Relaxed structures: Fm-3m Ni(110) on Pnma SrY2O4(001)

4 cells of Ni(110) on 1 of SrY2O4(001), with [001] along [010]; the film is strained by +2.2% and −1.9% in the plane and −0.2% along its normal. The learned potential PET-MAD placed the film on the substrate, for up to three pairs of terminations. DFT then relaxed up to 6 Å on each side of the interface, with the rest of the substrate held and the rest of the film rigid, and the same atoms of each slab alone.

The interface (Ni40O32Sr8Y16), relaxed in r2SCAN+rVV10:
96
Lattice="3.4038 0 0 0 10.0304 0 0 0 50.4" pbc="T T F"
O 0.852 9.714 7.655
O 2.553 2.806 8.241
Sr 0.849 7.52 8.409
Y 2.554 0.623 8.583
Y 0.851 3.994 8.793
O 2.548 5.667 8.89
O 2.552 8.536 9.912
O 0.85 1.187 10.276
O 0.85 4.256 10.939
Y 2.552 5.8 11.337
Y 0.851 9.237 11.347
Sr 2.552 2.4 11.729
O 0.849 7.079 12.139
O 2.553 9.882 12.581
O 2.553 4.866 13.379
O 0.851 2.122 13.864
Sr 2.553 7.5 14.169
Y 2.553 0.778 14.623
Y 0.851 4.243 14.637
O 0.851 9.28 15.03
O 0.851 6.284 15.72
O 2.553 3.746 16.184
O 2.553 0.751 16.874
Y 2.553 5.788 17.267
Y 0.851 9.252 17.281
Sr 0.851 2.53 17.735
O 2.553 7.908 18.04
O 0.851 5.164 18.525
O 0.851 0.149 19.323
O 2.553 2.893 19.809
Sr 0.851 7.545 20.113
Y 2.553 0.772 20.582
Y 0.851 4.237 20.567
O 2.553 5.766 20.974
O 2.553 8.762 21.664
O 0.851 1.269 22.129
O 0.851 4.264 22.819
Y 2.553 5.794 23.225
Y 0.851 9.258 23.211
Sr 2.553 2.485 23.679
O 0.851 7.137 23.984
O 2.553 9.882 24.469
O 2.576 4.816 25.195
O 0.835 2.078 25.741
Sr 2.564 7.522 26.041
Y 0.881 4.227 26.437
Y 2.521 0.783 26.543
O 0.814 9.302 26.994
O 0.908 6.259 27.463
O 2.581 3.708 27.946
O 2.479 0.753 28.871
Y 2.679 5.792 29.018
Y 0.76 9.243 29.23
Sr 0.789 2.626 29.516
O 2.46 7.899 29.656
O 0.994 5.001 30.153
Ni 2.202 7.77 31.637
Ni 2.181 0.29 31.792
Ni 2.037 5.118 31.762
Ni 2.179 2.689 31.99
Ni 0.435 6.469 32.912
Ni 0.475 8.985 32.869
Ni 0.467 1.444 32.988
Ni 0.428 3.954 33.032
Ni 2.162 7.72 34.107
Ni 2.165 0.177 34.175
Ni 2.143 5.236 34.191
Ni 2.159 2.711 34.296
Ni 0.457 1.433 35.441
Ni 0.454 6.486 35.399
Ni 0.459 8.964 35.39
Ni 0.453 3.982 35.455
Ni 2.156 0.183 36.639
Ni 2.157 7.724 36.63
Ni 2.157 2.705 36.67
Ni 2.157 5.231 36.653
Ni 0.455 1.453 37.877
Ni 0.455 3.96 37.877
Ni 0.455 6.468 37.877
Ni 0.455 8.976 37.877
Ni 2.157 0.199 39.101
Ni 2.157 2.707 39.101
Ni 2.157 5.214 39.101
Ni 2.157 7.722 39.101
Ni 0.455 1.453 40.325
Ni 0.455 3.96 40.325
Ni 0.455 6.468 40.325
Ni 0.455 8.976 40.325
Ni 2.157 0.199 41.549
Ni 2.157 2.707 41.549
Ni 2.157 5.214 41.549
Ni 2.157 7.722 41.549
Ni 0.455 1.453 42.773
Ni 0.455 3.96 42.773
Ni 0.455 6.468 42.773
Ni 0.455 8.976 42.773

The strained slab of Fm-3m Ni(110) alone (Ni40), relaxed in r2SCAN+rVV10:
40
Lattice="3.4038 0 0 0 10.0304 0 0 0 25.6" pbc="T T F"
Ni 2.157 0.202 7.344
Ni 2.162 2.709 7.344
Ni 2.157 5.217 7.344
Ni 2.162 7.724 7.344
Ni 0.457 1.455 8.476
Ni 0.458 3.963 8.476
Ni 0.457 6.471 8.476
Ni 0.458 8.978 8.476
Ni 2.15 0.203 9.737
Ni 2.169 2.711 9.737
Ni 2.15 5.218 9.737
Ni 2.169 7.726 9.737
Ni 0.456 1.456 10.961
Ni 0.459 3.963 10.961
Ni 0.456 6.471 10.961
Ni 0.459 8.979 10.961
Ni 2.159 0.204 12.183
Ni 2.16 2.712 12.183
Ni 2.159 5.22 12.183
Ni 2.16 7.727 12.183
Ni 0.458 1.455 13.412
Ni 0.458 3.963 13.412
Ni 0.458 6.471 13.412
Ni 0.458 8.978 13.412
Ni 2.16 0.202 14.636
Ni 2.16 2.709 14.636
Ni 2.16 5.217 14.636
Ni 2.16 7.724 14.636
Ni 0.458 1.455 15.86
Ni 0.458 3.963 15.86
Ni 0.458 6.471 15.86
Ni 0.458 8.978 15.86
Ni 2.16 0.202 17.084
Ni 2.16 2.709 17.084
Ni 2.16 5.217 17.084
Ni 2.16 7.724 17.084
Ni 0.458 1.455 18.308
Ni 0.458 3.963 18.308
Ni 0.458 6.471 18.308
Ni 0.458 8.978 18.308
